Relaxed structures: GaAs0.5Sb0.5/In0.1875Al0.8125As on InP(001)

Each layer is strained to the substrate's lattice, and an alloy is one quasirandom cell.

A superlattice of the two layers (Al20As38Ga24In4Sb10), relaxed in r2SCAN:
96
Lattice="8.3226 0 0 0 8.3226 0 0 0 34.3982" pbc="T T T"
Ga 8.247 4.137 0.708
Ga 4.168 0 0.794
Ga 8.315 0.023 0.763
Ga 4.246 4.165 0.775
As 2.063 0.019 2.169
As 6.258 0.011 2.165
As 6.27 4.148 2.181
Sb 2.062 4.154 2.23
Ga 6.314 6.249 3.528
Ga 6.253 2.07 3.586
Ga 1.987 6.368 3.635
Ga 2.075 1.968 3.691
As 4.196 2.033 5.026
As 8.293 2.045 5.026
As 8.28 6.282 5.026
Sb 4.184 6.271 5.077
Ga 8.316 4.161 6.357
Ga 8.229 0.007 6.462
Ga 4.163 4.03 6.467
Ga 4.273 0.114 6.576
Sb 2.053 0.037 8.005
As 6.288 0.046 7.987
Sb 2.044 4.118 7.999
Sb 6.274 4.131 7.998
Ga 6.248 6.366 9.41
Ga 6.349 1.971 9.527
Ga 2.082 6.241 9.527
Ga 1.959 2.073 9.644
Sb 4.192 2.034 11.055
As 8.276 2.033 11.068
Sb 4.205 6.291 11.054
Sb 8.285 6.27 11.053
Ga 8.207 4.047 12.481
Ga 8.317 0.094 12.607
Ga 4.297 4.159 12.557
Ga 4.161 0.006 12.719
Sb 2.07 4.133 13.949
As 6.273 4.124 14.01
As 2.039 0.038 14.055
As 6.28 0.028 14.051
Ga 6.34 6.226 15.365
Ga 1.972 6.306 15.42
Ga 2.089 2.03 15.528
Ga 6.242 2.086 15.472
As 4.178 2.065 16.909
As 8.313 2.162 16.861
As 8.306 6.158 16.855
Sb 4.171 6.252 16.862
Al 8.322 4.153 18.322
In 8.302 0.003 18.354
Al 4.179 0.09 18.383
Al 4.161 4.068 18.353
As 2.087 4.145 19.728
As 6.234 4.146 19.731
As 2.182 0.015 19.817
As 6.137 0.016 19.853
Al 2.133 6.226 21.127
Al 6.19 6.22 21.138
Al 2.113 2.096 21.157
Al 6.208 2.104 21.169
As 0.002 2.084 22.43
As 0.002 6.24 22.39
As 4.158 2.095 22.6
As 4.158 6.229 22.594
Al 4.16 0 23.992
In 0.001 4.173 23.999
Al 4.159 4.163 23.988
In -0.001 8.313 23.995
As 2.194 4.165 25.463
As 6.127 4.165 25.464
As 2.181 8.321 25.484
As 6.14 8.321 25.484
Al 2.13 2.097 26.829
Al 6.19 2.096 26.832
Al 2.13 6.228 26.833
Al 6.189 6.229 26.836
As 0.001 2.18 28.114
As 0.001 6.146 28.116
As 4.157 2.083 28.275
As 4.157 6.242 28.274
In 0.01 0.002 29.6
Al 0 4.162 29.597
Al 4.16 4.165 29.648
Al 4.153 8.321 29.644
As 2.071 4.165 31.014
As 6.251 4.165 31.008
As 2.172 8.321 31.108
As 6.153 8.321 31.069
Al 2.101 2.102 32.419
Al 6.222 2.083 32.39
Al 2.09 6.222 32.434
Al 6.235 6.242 32.405
As 8.307 2.069 33.731
As 4.177 2.091 33.799
As 4.178 6.234 33.798
As 8.309 6.253 33.772
